Relaxed structures: Ge0.875Sn0.125/Si0.21875Ge0.6875Sn0.09375 on Ge(001)

Each layer is strained to the substrate's lattice, and an alloy is one quasirandom cell.

A superlattice of the two layers (Ge79Si8Sn9), relaxed in r2SCAN:
96
Lattice="7.9903 0 0 0 7.9903 0 0 0 34.6906" pbc="T T T"
Ge 4.007 0.002 0.721
Ge 4.012 3.989 0.7
Ge 7.971 4.113 0.778
Ge 7.982 7.868 0.797
Ge 2.007 4.043 2.115
Ge 5.983 4.023 2.189
Ge 2.01 7.94 2.165
Ge 5.986 7.956 2.195
Ge 1.915 2.023 3.462
Ge 6.08 1.995 3.567
Ge 2.042 5.961 3.627
Ge 5.953 5.987 3.671
Ge 0.054 2.018 5.018
Sn 3.948 2.013 5.033
Ge 0.024 5.97 5.018
Ge 3.975 5.961 5.133
Ge 0.104 7.981 6.401
Ge 0.027 4.006 6.494
Ge 3.872 7.924 6.543
Ge 3.979 4.041 6.636
Sn 6.024 0.057 7.931
Ge 6.037 3.964 7.95
Ge 1.962 4.024 8.029
Ge 1.945 7.955 8.015
Ge 1.913 1.994 9.401
Ge 6.091 2.094 9.478
Ge 1.973 5.991 9.519
Sn 5.99 5.923 9.612
Ge 0.029 2.02 10.957
Sn 3.98 2.016 10.97
Ge 0.105 5.984 11.058
Ge 3.87 5.977 11.084
Ge 0.025 0.012 12.409
Ge 0.05 3.993 12.439
Ge 3.97 7.931 12.531
Ge 3.946 4.056 12.567
Ge 1.953 0.002 13.924
Ge 6.038 4.029 13.865
Ge 6.035 7.959 13.866
Ge 1.949 3.998 13.963
Ge 6.083 2 15.237
Ge 1.904 1.994 15.333
Ge 6.039 5.993 15.346
Ge 1.951 6.001 15.373
Ge 4.002 5.988 16.724
Sn 4.023 2.005 16.787
Ge 7.96 1.996 16.802
Ge 7.982 5.999 16.847
Ge 4.003 7.872 18.234
Ge 7.98 0.013 18.265
Ge 7.972 3.988 18.262
Ge 4.018 4.116 18.265
Ge 2.017 4.007 19.655
Ge 5.977 4.037 19.722
Ge 2.034 7.981 19.659
Ge 5.956 7.954 19.668
Si 2.122 2.004 20.975
Ge 5.855 1.973 21.054
Ge 1.997 5.989 21.108
Ge 5.987 6.027 21.178
Sn 0.05 1.927 22.421
Ge 0.026 6.056 22.532
Ge 3.92 1.985 22.566
Ge 3.961 6.009 22.595
Si 3.865 0.002 23.963
Ge 3.971 3.996 24.04
Ge 0.142 7.929 24.036
Sn 7.988 4.042 24.11
Sn 5.962 0.002 25.436
Si 2.046 7.955 25.473
Ge 2.091 4.021 25.592
Ge 5.881 3.991 25.575
Ge 2.026 1.944 26.915
Si 2.013 6.036 26.899
Ge 5.971 2.049 27.027
Ge 5.991 5.939 27.009
Si 0.029 2.003 28.307
Si 0.06 5.987 28.287
Ge 3.942 6.009 28.331
Si 3.973 1.984 28.353
Ge 0.021 0 29.671
Ge 3.985 0.015 29.721
Ge 0.053 3.994 29.683
Ge 3.956 3.982 29.698
Ge 2.004 0.02 31.145
Ge 5.99 4.006 31.064
Ge 5.997 7.978 31.09
Ge 2.013 3.974 31.169
Si 2.07 1.991 32.516
Ge 5.93 2 32.466
Ge 5.991 5.99 32.52
Ge 2.005 5.998 32.568
Ge 3.987 1.991 33.947
Sn 0.012 1.991 34.007
Ge 4.015 5.996 33.978
Ge 7.975 5.995 33.956
